Relaxed structures: Im-3m K(110) on P42/mnm ZnF2(100)

3 cells of K(110) on 4 of ZnF2(100), with [1-1-1] along [010]; the film is strained by +1.9% and −3.6% in the plane and +0.8% along its normal. The learned potential PET-MAD placed the film on the substrate, for up to three pairs of terminations. DFT then relaxed up to 6 Å on each side of the interface, with the rest of the substrate held and the rest of the film rigid, and the same atoms of each slab alone.

The interface (F64K12Zn32), relaxed in r2SCAN+rVV10:
108
Lattice="0 4.683 0 -12.5281 0 0 0 0 44.8" pbc="T T F"
F -9.399 1.725 6.586
F -6.267 1.725 6.586
F -3.135 1.725 6.586
F -0.003 1.725 6.586
Zn -10.964 2.306 7.559
Zn -7.832 2.306 7.559
Zn -4.7 2.306 7.559
Zn -1.568 2.306 7.559
F -9.397 3.37 8.436
F -6.265 3.37 8.436
F -3.133 3.37 8.436
F -0.001 3.37 8.436
F -10.961 0.973 9.05
F -7.829 0.973 9.05
F -4.697 0.973 9.05
F -1.565 0.973 9.05
Zn -12.527 0.006 9.934
Zn -9.395 0.006 9.934
Zn -6.263 0.006 9.934
Zn -3.131 0.006 9.934
F -10.96 3.748 10.838
F -7.829 3.748 10.838
F -4.696 3.748 10.838
F -1.564 3.748 10.838
F -9.396 1.41 11.373
F -6.264 1.41 11.373
F -3.132 1.41 11.373
F 0 1.41 11.373
Zn -10.962 2.341 12.279
Zn -7.83 2.341 12.279
Zn -4.698 2.341 12.279
Zn -1.566 2.341 12.279
F -9.396 3.265 13.203
F -6.264 3.265 13.203
F -3.132 3.265 13.203
F 0 3.265 13.203
F -10.962 0.924 13.697
F -7.83 0.924 13.697
F -4.698 0.924 13.697
F -1.566 0.924 13.697
Zn -9.396 0 14.62
Zn -6.264 0 14.62
Zn -3.132 0 14.62
Zn 0 0 14.62
F -10.962 3.76 15.544
F -7.83 3.76 15.544
F -4.698 3.76 15.544
F -1.566 3.76 15.544
F -9.396 1.418 16.038
F -6.264 1.418 16.038
F -3.132 1.418 16.038
F 0 1.418 16.038
Zn -10.962 2.341 16.962
Zn -7.83 2.341 16.962
Zn -4.698 2.341 16.962
Zn -1.566 2.341 16.962
F -9.396 3.265 17.885
F -6.264 3.265 17.885
F -3.132 3.265 17.885
F 0 3.265 17.885
F -10.962 0.924 18.38
F -7.83 0.924 18.38
F -4.698 0.924 18.38
F -1.566 0.924 18.38
Zn -9.396 0 19.303
Zn -6.264 0 19.303
Zn -3.132 0 19.303
Zn 0 0 19.303
F -10.972 3.72 20.201
F -7.818 3.718 20.202
F -4.715 3.722 20.158
F -1.548 3.722 20.158
F -3.129 1.326 20.781
F -12.502 1.377 20.793
F -9.395 1.35 20.804
F -6.287 1.374 20.795
Zn -4.732 2.338 21.578
Zn -1.526 2.343 21.583
Zn -10.931 2.362 21.703
Zn -7.858 2.358 21.705
F -3.132 3.362 22.267
F -9.392 3.353 22.509
F -6.236 3.389 22.544
F -0.019 3.395 22.543
F -4.625 1.141 23.2
F -1.631 1.14 23.201
F -11.138 1.169 23.309
F -7.646 1.176 23.322
Zn -3.124 4.609 23.729
Zn -6.146 0.055 23.971
Zn -0.105 0.06 23.982
Zn -9.423 4.582 24.344
F -4.519 3.738 24.777
F -1.724 3.71 24.756
F -6.59 0.215 25.811
F -12.262 0.274 25.839
K -7.382 2.516 26.157
K -11.449 2.562 26.25
K -3.095 3.777 26.908
K -9.358 4.168 30.536
K -0.958 1.15 30.596
K -5.223 2.204 30.664
K -7.176 0.836 34.301
K -11.352 2.397 34.301
K -3 3.958 34.301
K -0.91 0.835 38.075
K -5.086 2.396 38.075
K -9.262 3.957 38.075

The strained slab of Im-3m K(110) alone (K12), relaxed in r2SCAN+rVV10:
12
Lattice="0 4.683 0 -12.5281 0 0 0 0 25.6" pbc="T T F"
K -11.31 2.329 7.15
K -7.118 0.817 7.153
K -2.949 3.898 7.167
K -9.224 3.889 10.946
K -0.867 0.783 10.96
K -5.044 2.338 10.966
K -7.126 0.756 14.677
K -11.302 2.317 14.677
K -2.95 3.878 14.677
K -0.861 0.754 18.451
K -5.037 2.315 18.451
K -9.213 3.876 18.451
